Relaxed surfaces of Ga4In2S9 (Cmc21)

Miller indices refer to the conventional cell with roughly a = 11.2 Å, b = 19.0 Å, c = 6.1 Å. A slab's termination, or an adsorbate's site, needn't be the most stable one. Unless it was free, the lattice is the bulk crystal's, which may come from another functional.

A (010) slab (16 Ga, 8 In and 36 S atoms), relaxed in r2SCAN+rVV10:
60
Lattice="6.0783 0 0 0 11.171 0 0 0 30.8806" pbc="T T F"
S 1.567 0 7.216
S 1.734 3.715 7.175
S 1.734 7.456 7.175
S 4.848 5.586 7.835
S 4.816 1.761 7.952
S 4.816 9.41 7.952
Ga 2.592 1.826 8.159
Ga 2.646 5.586 8.166
Ga 2.592 9.345 8.159
Ga 5.954 0 9.075
In 5.991 3.713 9.119
In 5.991 7.458 9.119
S 1.393 1.778 10.147
S 1.393 9.393 10.147
S 1.535 5.586 10.204
S 4.578 0 11.17
S 4.439 3.809 11.225
S 4.439 7.363 11.225
In 2.951 1.874 12.244
In 2.951 9.297 12.244
Ga 2.914 5.586 12.291
Ga 5.679 0 13.217
Ga 5.628 3.76 13.224
Ga 5.628 7.411 13.224
S 1.776 3.824 13.411
S 1.776 7.347 13.411
S 1.807 0 13.519
S 4.76 1.872 14.199
S 4.592 5.586 14.156
S 4.76 9.299 14.199
S 1.721 1.872 16.682
S 1.553 5.586 16.724
S 1.721 9.299 16.682
S 4.846 0 17.361
S 4.815 3.824 17.469
S 4.815 7.347 17.469
Ga 2.64 0 17.663
Ga 2.589 3.76 17.657
Ga 2.589 7.411 17.657
In 5.991 1.874 18.637
Ga 5.953 5.586 18.59
In 5.991 9.297 18.637
S 1.539 0 19.71
S 1.399 3.809 19.655
S 1.399 7.363 19.655
S 4.432 1.778 20.734
S 4.574 5.586 20.677
S 4.432 9.393 20.734
Ga 2.915 0 21.806
In 2.952 3.713 21.762
In 2.952 7.458 21.762
Ga 5.631 1.826 22.721
Ga 5.685 5.586 22.715
Ga 5.631 9.345 22.721
S 1.777 1.761 22.928
S 1.777 9.41 22.928
S 1.809 5.586 23.045
S 4.606 0 23.665
S 4.773 3.715 23.705
S 4.773 7.456 23.705

A (010) slab (24 Ga, 12 In and 54 S atoms), relaxed in r2SCAN+rVV10 with the first 30 atoms held:
90
Lattice="6.0783 0 0 0 11.171 0 0 0 40.3864" pbc="T T F"
S 1.72 1.872 16.676
S 1.551 5.586 16.718
S 1.72 9.299 16.676
S 4.849 0 17.361
S 4.816 3.824 17.47
S 4.816 7.347 17.47
Ga 2.589 3.76 17.648
Ga 2.589 7.411 17.648
Ga 2.641 0 17.656
In 5.992 1.874 18.636
Ga 5.956 5.586 18.59
In 5.992 9.297 18.636
S 1.402 3.809 19.647
S 1.402 7.362 19.647
S 1.543 0 19.704
S 4.442 1.777 20.739
S 4.582 5.586 20.682
S 4.442 9.394 20.739
Ga 2.917 0 21.796
In 2.953 3.711 21.751
In 2.953 7.46 21.751
Ga 5.628 1.826 22.738
Ga 5.68 5.586 22.73
Ga 5.628 9.345 22.738
S 1.777 1.761 22.917
S 1.777 9.41 22.917
S 1.809 5.586 23.026
S 4.591 0 23.669
S 4.759 3.714 23.711
S 4.759 7.457 23.711
S 1.567 0 7.216
S 1.734 3.715 7.175
S 1.734 7.456 7.175
S 4.848 5.586 7.835
S 4.816 1.761 7.952
S 4.816 9.41 7.952
Ga 2.592 1.826 8.159
Ga 2.646 5.586 8.166
Ga 2.592 9.345 8.159
Ga 5.954 0 9.075
In 5.991 3.713 9.119
In 5.991 7.458 9.119
S 1.393 1.778 10.147
S 1.393 9.393 10.147
S 1.535 5.586 10.204
S 4.578 0 11.17
S 4.439 3.809 11.225
S 4.439 7.363 11.225
In 2.951 1.874 12.244
In 2.951 9.297 12.244
Ga 2.914 5.586 12.291
Ga 5.679 0 13.217
Ga 5.628 3.76 13.224
Ga 5.628 7.411 13.224
S 1.776 3.824 13.411
S 1.776 7.347 13.411
S 1.807 0 13.519
S 4.76 1.872 14.199
S 4.592 5.586 14.156
S 4.76 9.299 14.199
S 1.553 0 26.23
S 1.721 3.713 26.188
S 1.721 7.458 26.188
S 4.846 5.586 26.867
S 4.815 1.762 26.975
S 4.815 9.409 26.975
Ga 2.589 1.826 27.162
Ga 2.64 5.586 27.169
Ga 2.589 9.345 27.162
Ga 5.953 0 28.095
In 5.991 3.712 28.143
In 5.991 7.459 28.143
S 1.399 1.777 29.161
S 1.539 5.586 29.216
S 1.399 9.394 29.161
S 4.574 0 30.183
S 4.432 3.807 30.24
S 4.432 7.364 30.24
In 2.952 1.872 31.267
Ga 2.915 5.586 31.312
In 2.952 9.299 31.267
Ga 5.685 0 32.221
Ga 5.631 3.759 32.227
Ga 5.631 7.412 32.227
S 1.777 3.825 32.434
S 1.777 7.346 32.434
S 1.809 0 32.551
S 4.773 1.87 33.211
S 4.606 5.586 33.171
S 4.773 9.301 33.211
